Relaxed structures: Ni3Sn4 with Co on 3 of 9 Ni sites and In on 1 of 12 Sn sites

The cell and atoms relaxed within their starting symmetry. The learned potential PET-MAD chose the sites of any additives.

The crystal (Co3InNi6Sn11), relaxed in r2SCAN:
21
Lattice="6.6113 -0.0163 -0.0361 1.6077 7.0251 0.0224 2.443 1.8231 8.0732" pbc="T T T"
Co 0.842 2.572 0.737
Sn 5.256 4.061 0.855
Sn 2.356 0.341 1.084
Sn 1.748 5.036 1.657
In 5.387 1.153 1.849
Ni 3.176 2.824 1.875
Ni 4.095 5.295 2.713
Sn 7.733 2.338 3.417
Ni 4.916 7.775 3.541
Sn 6.448 5.638 3.788
Sn 4.219 3.196 4.259
Ni 5.733 1.061 4.591
Sn 2.89 6.512 4.569
Ni 6.567 3.551 5.329
Co 7.527 6.031 6.242
Sn 5.273 7.603 6.204
Sn 8.93 3.76 6.37
Sn 8.326 8.576 7.022
Sn 5.424 4.744 7.251
Co 9.73 6.276 7.272
Ni 4.097 8.822 8.067
